Relaxed structures: PtGe on InAlAs2(110)

The contact is strained to fit the semiconductor's face, in one or more orientations, and the learned potential PET-MAD chose the terminations. DFT then relaxed each cell, with the semiconductor's middle held.

A periodic cell with two interfaces (Al14As29Ge16In14Pt19), relaxed in r2SCAN:
92
Lattice="4.1556 5.9013 0 -4.1556 5.9013 0 -2.1363 -2.3167 41.2855" pbc="T T T"
Al -4.156 5.901 1.039
Al 0 5.901 1.039
As -2.078 7.249 1.039
As 2.078 7.249 1.039
In -2.078 2.951 3.117
As 0 4.554 3.117
In -2.078 8.852 3.117
As 0 10.455 3.117
Al -4.156 5.901 5.194
Al 0 5.901 5.194
As -2.078 7.249 5.194
As 2.078 7.249 5.194
In -2.07 2.971 7.233
As 0 4.569 7.269
In -2.087 8.847 7.299
As 0.001 10.452 7.278
As 2.103 7.197 9.239
Al -0.012 5.957 9.316
Al -4.121 5.887 9.363
As -2.083 7.281 9.415
In -2.071 3.006 11.154
As -0.019 4.625 11.345
As -4.175 4.528 11.427
In -2.179 8.816 11.566
As -1.565 2.205 13.595
Al -3.692 5.224 13.771
As -0.829 7.476 13.85
Al 0.144 4.63 13.856
Pt 0.963 2.165 14.036
As 2.289 5.865 14.37
Pt -3.371 3.116 15.139
Pt -1.706 5.473 15.337
Ge 0.529 1.608 16.376
Pt 0.745 4.137 16.592
Ge -0.139 6.947 16.63
Ge -0.932 9.939 16.651
Pt -1.873 0.723 16.811
Ge -1.697 3.463 17.011
Pt -3.485 5.52 17.924
Pt -1.855 7.957 18.178
Ge 0.453 4.295 19.051
Ge -1.083 0.768 19.339
Pt 0.644 6.863 19.322
Ge -0.267 9.439 19.434
Pt -1.975 3.596 19.576
Ge -1.833 6.133 19.867
Pt 0.508 2.248 20.528
Pt 2.204 4.671 20.852
Ge 0.325 6.959 21.776
Ge -1.189 3.433 22.054
Pt -3.66 3.638 22.091
Ge -0.392 0.28 22.15
Pt -2.11 6.331 22.375
Ge -2.001 8.838 22.662
Pt 0.439 4.904 23.204
Pt -2.06 1.432 23.508
Ge -3.993 3.729 24.552
Ge -1.297 6.155 24.787
Ge -0.507 2.966 24.865
Pt -3.853 6.266 24.887
Pt -2.219 8.876 25.223
Ge 1.965 5.592 25.344
Pt 0.432 7.538 25.934
Pt -2.167 4.218 26.182
In 0.033 0.664 27.577
In -0.712 5.924 27.73
As -2.095 8.282 27.716
As -2.108 2.354 27.775
Al 2.039 3.639 29.828
As -4.247 5.039 29.776
Al -2.259 3.566 29.936
As -0.114 4.842 29.981
In -0.08 0.678 31.894
As -2.149 8.18 31.908
As -2.191 2.234 31.994
In -0.104 6.546 31.974
Al -2.163 3.6 34.039
Al 2.017 3.596 34.011
As -0.076 4.926 34.027
As -4.227 4.968 33.985
In -0.059 0.634 36.091
As -2.136 2.237 36.091
In -0.058 6.535 36.091
As -2.136 8.138 36.091
Al -2.136 3.585 38.169
Al 2.019 3.585 38.169
As -4.214 4.932 38.169
As -0.059 4.932 38.169
In -0.059 0.634 40.247
As -2.136 2.237 40.247
In -0.059 6.535 40.247
As -2.136 8.138 40.247

A periodic cell with two interfaces (Al25As48Ge46In25Pt48), relaxed in r2SCAN:
192
Lattice="8.3112 0 0 0 11.8026 0 -1.5899 1.1466 41.7455" pbc="T T T"
As 2.078 1.348 1.039
As 6.233 1.348 1.039
Al 0 5.901 1.039
Al 4.156 5.901 1.039
As 2.078 7.249 1.039
As 6.233 7.249 1.039
Al 0 11.803 1.039
Al 4.156 11.803 1.039
In 2.078 2.951 3.117
In 6.233 2.951 3.117
As 0 4.554 3.117
As 4.156 4.554 3.117
In 2.078 8.852 3.117
In 6.233 8.852 3.117
As 0 10.455 3.117
As 4.156 10.455 3.117
As 2.078 1.348 5.194
As 6.233 1.348 5.194
Al 0 5.901 5.194
Al 4.156 5.901 5.194
As 2.078 7.249 5.194
As 6.233 7.249 5.194
Al 0 11.803 5.194
Al 4.156 11.803 5.194
In 2.087 3.048 7.193
As -0.051 4.512 7.198
In 6.213 2.865 7.324
As 4.207 4.558 7.263
In 2.154 8.832 7.289
In 6.266 8.871 7.317
As 0.074 10.417 7.285
As 4.177 10.472 7.292
Al 0.036 5.89 9.205
As 6.221 1.149 9.329
As 2.037 1.537 9.295
Al 0.072 11.808 9.328
Al 3.975 11.858 9.35
Al 4.197 5.844 9.378
As 2.12 7.201 9.355
As 6.278 7.235 9.421
As 4.797 4.252 11.217
As 0.305 4.634 11.264
In 6.917 2.644 11.354
As 3.109 10.852 11.457
In 2.151 2.829 11.624
In 2.383 8.258 11.754
As 0.619 11.263 11.784
In 6.899 7.656 11.957
Ge 5.625 5.505 13.316
Pt 0.115 1.42 13.353
Pt 0.098 9.411 13.422
Pt 4.088 3.451 13.493
Pt -0.156 5.635 13.476
Pt 4.205 7.524 13.625
Ge 5.801 9.558 13.635
Pt 4.19 11.409 13.609
Al 5.81 1.455 13.683
Ge 2.434 5.632 14.104
Ge 2.543 1.485 14.215
Ge 2.494 9.348 14.395
Ge 0.228 3.501 14.911
Ge 0.234 7.463 15.109
Ge 0.226 11.399 15.112
Ge 5.243 3.506 15.784
Pt 2.724 3.508 15.894
Ge 5.272 7.437 15.889
Ge 5.251 11.422 15.893
Pt 6.955 1.553 15.969
Pt 6.88 5.469 15.989
Pt 6.945 9.446 15.961
Pt 2.716 11.341 16.027
Pt 2.751 7.403 16.062
Pt 0.386 3.514 17.464
Pt 4.551 1.521 17.582
Ge 2.061 1.58 17.579
Ge 2.019 5.458 17.586
Pt 4.514 5.458 17.586
Pt 0.376 7.488 17.59
Pt 4.553 9.406 17.602
Pt 0.389 11.425 17.6
Ge 2.05 9.428 17.673
Ge 7.057 5.463 18.421
Ge 7.05 1.566 18.455
Ge 7.05 9.426 18.453
Ge 4.772 3.503 19.181
Ge 4.767 7.432 19.163
Ge 4.773 11.379 19.207
Ge 1.464 3.496 19.921
Pt 7.311 3.525 20.037
Ge 1.46 7.446 19.987
Pt 7.283 7.434 20.047
Ge 1.474 11.397 19.985
Pt 3.114 1.553 20.067
Pt 3.081 5.463 20.065
Pt 3.098 9.405 20.106
Pt 7.296 11.398 20.065
Pt 4.886 3.506 21.65
Pt 4.881 7.434 21.619
Pt 0.66 1.569 21.673
Pt 0.685 5.506 21.663
Pt 0.664 9.428 21.691
Pt 4.894 11.377 21.671
Ge 6.509 1.556 21.829
Ge 6.505 5.462 21.757
Ge 6.499 9.416 21.761
Ge 3.2 1.557 22.54
Ge 3.21 5.47 22.538
Ge 3.194 9.456 22.551
Ge 0.929 3.504 23.269
Ge 0.929 7.446 23.288
Ge 0.897 11.411 23.296
Pt 3.447 3.52 24.134
Pt -0.713 5.42 24.122
Ge 5.918 7.448 24.055
Pt 3.412 7.483 24.076
Pt 3.394 11.408 24.147
Ge 5.907 3.455 24.241
Pt -0.736 9.375 24.162
Ge 5.896 11.412 24.184
Pt -0.746 1.516 24.268
Pt 5.176 5.568 25.611
Pt 1.089 3.461 25.715
Pt 1.121 7.394 25.743
Pt 5.193 9.446 25.689
Ge 2.68 9.462 25.829
Pt 0.98 11.363 25.775
Ge 2.694 1.492 25.901
Pt 5.206 1.504 25.864
Ge 2.745 5.431 25.912
Ge -0.721 5.343 26.576
Ge -0.653 9.387 26.647
Ge -0.692 1.587 26.8
Ge 5.39 7.434 27.296
Ge 5.361 11.339 27.604
Ge 2.245 3.584 28.123
Pt -0.48 7.291 28.072
Pt 3.688 9.459 28.116
Pt 3.613 1.435 28.221
Pt -0.249 3.601 28.202
As 2.045 7.478 28.237
Ge 1.967 11.276 28.236
Pt 3.954 5.5 28.292
Pt -0.533 11.336 28.277
Ge 5.539 3.576 28.404
Al 6.143 6.568 29.772
In -0.477 9.197 29.941
Al 3.335 6.655 30.349
As 4.739 8.694 30.294
Al 7.078 12.56 30.326
Al 2.532 1.295 30.423
As 4.968 2.132 30.387
As 0.438 2.577 30.393
As 6.634 5.791 32.204
In 4.702 3.999 32.359
In 0.389 4.209 32.374
As 2.602 5.632 32.425
In 0.522 9.862 32.425
As 2.521 11.598 32.391
In 4.688 10.137 32.464
As 6.844 11.579 32.581
Al 6.689 7.029 34.414
Al 2.531 1.156 34.462
Al 6.75 1.2 34.526
As 4.637 2.476 34.485
As 0.489 2.57 34.452
Al 2.617 7.029 34.479
As 0.509 8.31 34.504
As 4.649 8.421 34.46
In 0.488 4.097 36.551
In 4.644 4.097 36.551
As 2.566 5.7 36.551
As 6.721 5.7 36.551
In 0.488 9.998 36.551
In 4.644 9.998 36.551
As 2.566 11.601 36.551
As 6.721 11.601 36.551
Al 2.566 1.147 38.629
Al 6.721 1.147 38.629
As 0.488 2.494 38.629
As 4.644 2.494 38.629
Al 2.566 7.048 38.629
Al 6.721 7.048 38.629
As 0.488 8.396 38.629
As 4.644 8.396 38.629
In 0.488 4.097 40.707
In 4.644 4.097 40.707
As 2.566 5.7 40.707
As 6.721 5.7 40.707
In 0.488 9.998 40.707
In 4.644 9.998 40.707
As 2.566 11.601 40.707
As 6.721 11.601 40.707

A periodic cell with two interfaces (Al18As35Ge32In19Pt36), relaxed in r2SCAN:
140
Lattice="0 5.9013 0 -12.4669 0 0 -5.0259 0.2582 40.2688" pbc="T T T"
As -10.389 1.348 1.039
As -6.233 1.348 1.039
As -2.078 1.348 1.039
Al -12.467 5.901 1.039
Al -8.311 5.901 1.039
Al -4.156 5.901 1.039
In -10.389 2.951 3.117
In -6.233 2.951 3.117
In -2.078 2.951 3.117
As -12.467 4.554 3.117
As -8.311 4.554 3.117
As -4.156 4.554 3.117
As -10.389 1.348 5.194
As -6.233 1.348 5.194
As -2.078 1.348 5.194
Al -12.467 5.901 5.194
Al -8.311 5.901 5.194
Al -4.156 5.901 5.194
As -4.252 4.425 7.091
In -2.066 3.067 7.197
As -12.396 4.567 7.238
In -6.371 2.87 7.328
In -10.278 2.958 7.31
As -8.3 4.636 7.449
Al -4.112 5.834 9.03
Al -12.52 0.254 9.118
As -2.199 1.413 9.188
As -6.251 1.126 9.318
As -10.302 1.43 9.541
Al -8.298 5.664 9.848
As -3.778 4.46 11.033
As -12.286 5.039 11.253
In -5.809 2.624 11.382
Pt -9.966 5.732 11.729
In -2.505 1.935 11.774
In -9.679 2.873 11.792
Pt -7.532 4.511 12.283
Ge -5.314 5.577 12.541
Pt -1.715 4.327 12.566
Pt -12.749 0.912 12.901
Pt -4.457 1.589 13.757
Ge -8.311 0.223 14.041
Ge -12.458 3.251 14.025
Pt -10.457 1.417 14.135
Ge -2.235 0.322 14.24
Ge -6.259 3.33 14.158
Pt -10.145 4.325 14.256
Pt -3.953 4.421 14.412
Pt -6.941 1.485 15.791
Pt -13.194 1.421 15.93
Ge -3.168 2.503 15.856
Ge -9.36 2.602 15.944
Pt -13.898 4.34 15.905
Ge -11.494 5.536 15.893
Pt -7.688 4.421 15.984
Ge -5.315 5.582 16.029
Ge -14.582 0.335 17.736
Ge -8.342 0.393 17.688
Pt -10.768 1.512 17.74
Pt -4.526 1.476 17.73
Ge -12.497 3.296 17.686
Ge -6.238 3.285 17.712
Pt -10.093 4.483 17.75
Pt -3.847 4.426 17.755
Pt -6.953 1.447 19.534
Ge -9.354 2.601 19.507
Ge -3.144 2.586 19.54
Pt -13.887 4.395 19.504
Pt -7.618 4.401 19.517
Ge -11.509 5.53 19.511
Pt -13.225 1.447 19.564
Ge -5.221 5.524 19.555
Ge -8.328 0.335 21.327
Pt -10.787 1.517 21.261
Pt -4.536 1.49 21.341
Ge -6.227 3.32 21.341
Pt -10.091 4.471 21.283
Ge -14.627 0.338 21.357
Ge -12.554 3.314 21.361
Pt -3.841 4.434 21.383
Ge -9.308 2.543 23.004
Pt -13.232 1.429 23.111
Pt -6.897 1.437 23.131
Ge -11.553 5.507 23.063
Ge -3.185 2.565 23.208
Pt -7.604 4.383 23.152
Ge -5.197 5.516 23.218
Pt -13.962 4.386 23.253
Pt -10.736 1.393 24.744
Pt -10.111 4.315 24.685
Ge -8.441 0.329 24.801
Ge -12.446 3.216 24.897
Ge -14.58 0.385 25.046
Ge -6.251 3.356 25.04
Pt -4.504 1.495 25.095
Pt -3.924 4.471 25.144
Pt -7.139 1.582 26.507
Ge -9.403 2.617 26.568
Pt -13.836 4.446 26.641
Pt -13.005 1.442 26.723
Pt -7.939 4.628 26.674
Ge -15.399 2.577 26.787
Ge -5.502 5.556 26.82
In -11.226 5.228 26.931
As -10.933 1.793 28.324
Al -13.933 5.888 28.601
Al -8.859 5.918 28.665
As -15.692 1.631 29.025
As -7.115 1.647 29.036
Al -5.185 0.231 29.201
In -11.208 3.132 30.719
As -13.251 4.856 30.789
As -9.231 4.846 30.891
In -15.313 3.268 31.018
In -7.157 3.297 31.02
As -4.992 4.727 31.141
As -11.272 1.641 32.921
Al -13.301 0.229 32.963
Al -9.219 0.259 32.989
As -15.37 1.585 33.014
As -7.133 1.594 33.012
Al -5.025 0.306 33.06
In -15.415 3.209 35.074
In -11.259 3.209 35.074
In -7.104 3.209 35.074
As -13.337 4.812 35.074
As -9.181 4.812 35.074
As -5.026 4.812 35.074
Al -13.337 0.258 37.152
Al -9.181 0.258 37.152
Al -5.026 0.258 37.152
As -15.415 1.606 37.152
As -11.259 1.606 37.152
As -7.104 1.606 37.152
In -15.415 3.209 39.23
In -11.259 3.209 39.23
In -7.104 3.209 39.23
As -13.337 4.812 39.23
As -9.181 4.812 39.23
As -5.026 4.812 39.23

A periodic cell with two interfaces (Al24As48Ge35In24Pt42), relaxed in r2SCAN:
173
Lattice="0 5.9013 0 -16.6225 0 0 4.5545 0.6829 37.7051" pbc="T T T"
As -14.545 1.348 1.039
As -10.389 1.348 1.039
As -6.233 1.348 1.039
As -2.078 1.348 1.039
Al -12.467 5.901 1.039
Al -8.311 5.901 1.039
Al -4.156 5.901 1.039
Al 0 5.901 1.039
In -14.545 2.951 3.117
In -10.389 2.951 3.117
In -6.233 2.951 3.117
In -2.078 2.951 3.117
As -12.467 4.554 3.117
As -8.311 4.554 3.117
As -4.156 4.554 3.117
As 0 4.554 3.117
As -14.545 1.348 5.194
As -10.389 1.348 5.194
As -6.233 1.348 5.194
As -2.078 1.348 5.194
Al -12.467 5.901 5.194
Al -8.311 5.901 5.194
Al -4.156 5.901 5.194
Al 0 5.901 5.194
As -12.486 4.52 7.207
As -8.315 4.494 7.21
As 0.029 4.508 7.218
In -10.417 2.926 7.308
In -2.061 2.943 7.326
In -6.205 2.965 7.29
As -4.134 4.573 7.269
In -14.53 2.874 7.362
Al -8.296 5.874 9.219
Al -12.471 5.81 9.298
Al 0 5.846 9.268
Al -4.131 5.965 9.329
As -10.38 1.271 9.362
As -6.253 1.361 9.389
As -14.529 1.287 9.493
As -2.028 1.381 9.463
As -12.34 3.908 10.915
As -4.113 4.411 11.27
As -0.009 4.42 11.309
As -8.39 4.641 11.385
In -10.164 2.288 11.82
In -6.716 2.269 11.878
In -14.652 2.38 12.028
In -1.496 2.142 12.056
Pt -10.745 4.955 12.544
Ge -4.185 0.673 12.585
Pt -13.53 5.047 12.68
Pt -2.132 5.002 12.825
Pt -6.067 4.688 12.889
Pt 0.557 6.11 12.927
Pt -8.47 0.563 13.092
Ge -12.192 0.45 14.237
Ge -3.97 4.447 14.488
Pt -10.342 2.082 14.595
Pt -13.103 2.778 14.58
Ge -9.393 4.475 14.626
Ge 1.646 4.577 14.647
Ge -6.554 0.396 14.705
Ge -1.135 0.463 14.706
Pt -4.785 2.098 14.732
Pt 0.736 2.302 14.741
Pt -7.545 2.793 14.724
Pt -2.048 2.765 14.727
Pt -13.141 5.185 16.371
Ge -14.158 1.635 16.502
Ge -11.445 3.343 16.475
Ge -8.683 1.56 16.569
Ge -3.098 1.555 16.59
Ge -5.857 3.336 16.6
Ge -0.311 3.405 16.635
Pt -7.62 5.078 16.578
Pt -10.403 5.677 16.63
Pt -4.818 5.686 16.619
Pt 0.703 5.818 16.649
Pt -2.071 5.108 16.66
Ge -12.174 0.421 18.421
Pt -13.136 2.836 18.443
Ge -6.599 0.433 18.47
Ge -1.025 0.473 18.541
Pt -10.388 2.103 18.482
Pt -7.604 2.81 18.494
Pt -2.057 2.829 18.486
Ge -9.391 4.488 18.543
Ge 1.727 4.561 18.537
Pt -4.821 2.095 18.561
Pt 0.729 2.171 18.602
Ge -3.827 4.521 18.594
Ge -8.617 1.568 20.425
Ge -3.091 1.572 20.427
Ge -11.43 3.361 20.404
Ge -5.869 3.363 20.444
Pt -13.139 5.119 20.369
Pt -7.585 5.119 20.358
Pt -2.063 5.127 20.409
Ge 2.476 1.61 20.488
Ge -0.314 3.388 20.501
Pt -10.35 5.726 20.523
Pt -4.825 5.711 20.617
Pt 0.708 5.768 20.558
Ge -12.047 0.424 22.344
Pt -10.316 2.173 22.3
Pt -7.553 2.767 22.316
Pt -2.04 2.775 22.312
Ge -6.602 0.496 22.37
Ge -1.117 0.486 22.403
Pt -4.772 2.197 22.371
Ge -9.36 4.487 22.439
Ge 1.824 4.493 22.392
Pt 0.708 2.192 22.523
Pt -13.075 2.751 22.487
Ge -3.798 4.511 22.552
Pt -7.696 5.109 24.105
Ge -5.957 3.41 24.233
Pt -13.103 5.146 24.217
Pt 0.513 5.564 24.218
Ge 2.314 1.427 24.275
Ge -11.23 3.471 24.301
Pt -2.281 5.339 24.288
Ge -0.727 3.422 24.354
Pt -5 5.723 24.357
Pt -10.313 5.769 24.428
Al -8.036 0.647 25.98
Al -3.437 0.661 26.119
As -5.797 1.911 26.118
As -10.237 2.031 26.068
Al -12.17 6.321 26.276
As -1.462 2.19 26.369
Al 0.418 0.596 26.478
As 2.514 1.916 26.619
In -5.785 3.682 28.196
As -7.919 5.269 28.194
In -9.939 3.574 28.312
As -3.729 5.344 28.302
As -11.974 5.191 28.433
In -1.702 3.717 28.458
In 2.506 3.755 28.456
As 0.387 5.226 28.534
As -5.843 2.089 30.346
Al -7.877 0.644 30.376
Al -3.787 0.703 30.435
As -9.94 2.011 30.413
As 2.508 2.034 30.441
Al -12.031 0.693 30.453
Al 0.406 0.742 30.503
As -1.704 2.031 30.451
In -9.99 3.634 32.511
In -5.835 3.634 32.511
In -1.679 3.634 32.511
In 2.477 3.634 32.511
As -12.068 5.237 32.511
As -7.912 5.237 32.511
As -3.757 5.237 32.511
As 0.399 5.237 32.511
Al -12.068 0.683 34.588
Al -7.912 0.683 34.588
Al -3.757 0.683 34.588
Al 0.399 0.683 34.588
As -9.99 2.031 34.588
As -5.835 2.031 34.588
As -1.679 2.031 34.588
As 2.477 2.031 34.588
In -9.99 3.634 36.666
In -5.835 3.634 36.666
In -1.679 3.634 36.666
In 2.477 3.634 36.666
As -12.068 5.237 36.666
As -7.912 5.237 36.666
As -3.757 5.237 36.666
As 0.399 5.237 36.666
